Relaxed surfaces of NaNiF5 (P212121)

Miller indices refer to the conventional cell with roughly a = 12.7 Å, b = 5.4 Å, c = 4.7 Å. A slab's termination, or an adsorbate's site, needn't be the most stable one. Unless it was free, the lattice is the bulk crystal's, which may come from another functional.

A (011) slab (60 F, 12 Na and 12 Ni atoms), relaxed in r2SCAN:
84
Lattice="7.0985 0 0 0 12.8458 0 0 0 25.557" pbc="T T F"
F 1.1 11.245 7.224
F 6.849 1.55 7.402
F 2.576 9.365 8.098
F 2.788 3.114 8.227
F 4.733 0.882 8.447
F 6.728 3.727 8.501
F 4.285 5.104 8.458
Ni 5.809 2.258 8.573
Na 1.909 1.007 8.706
F 6.331 7.294 8.72
Na 5.421 11.458 8.738
F 3.043 11.779 8.664
F 0.139 9.646 8.814
Ni 1.671 10.702 8.786
F 1.985 5.294 9.302
Ni 3.304 4.186 9.533
F 4.947 9.207 9.535
F 0.706 12.018 9.515
F 4.711 3.027 9.831
Na 3.082 7.886 9.824
F 6.72 1.601 9.857
Ni 6.476 8.46 9.987
Na 6.82 5.38 10.077
F 2.199 10.177 10.407
F 0.895 7.697 10.472
F 2.175 3.184 10.658
F 3.878 5.182 10.872
F 3.307 0.935 11.032
F 5.028 11.631 10.963
F 5.672 7.356 11.065
F 6.71 9.648 11.404
F 0.992 1.219 11.735
F 6.698 3.599 11.724
Ni 2.496 2.064 12.077
F 1.13 5.492 12.181
F 3.133 7.388 12.155
Na 5.794 1.288 12.306
F 4.2 9.672 12.301
Na 2.219 11.599 12.258
F 4.02 2.866 12.444
Ni 5.66 10.804 12.387
F 6.986 11.923 12.42
F 5.997 5.5 13.137
F 1.865 9.289 13.113
Ni 0.225 4.382 13.17
F 1.685 3.249 13.256
Na 3.666 5.176 13.299
Na 0.09 7.711 13.251
F 2.751 0.965 13.402
F 4.755 11.915 13.376
Ni 3.388 8.487 13.48
F 4.893 7.642 13.822
F 6.285 10.022 13.833
F 6.273 3.225 14.153
F 0.213 0.933 14.492
F 2.577 7.358 14.525
F 0.857 5.208 14.594
F 2.006 11.605 14.685
F 3.71 9.606 14.899
F 4.99 1.274 15.085
F 3.685 3.754 15.15
Na 6.163 11.803 15.481
Ni 6.506 2.037 15.57
Na 2.803 1.463 15.734
F 6.263 8.024 15.7
F 1.173 9.449 15.726
F 0.938 2.784 16.022
F 5.179 5.595 16.042
Ni 2.581 10.608 16.024
F 3.9 11.716 16.255
F 5.746 3.223 16.743
F 6.652 0.871 16.837
Ni 4.213 4.279 16.771
Na 0.463 5.035 16.819
F 2.841 5.356 16.893
Na 3.976 7.43 16.851
Ni 0.076 8.681 16.984
F 1.152 7.305 17.11
F 6.255 10.15 17.056
F 1.6 11.527 17.099
F 3.096 9.537 17.33
F 3.309 2.942 17.459
F 6.134 7.973 18.155
F 4.785 4.822 18.333
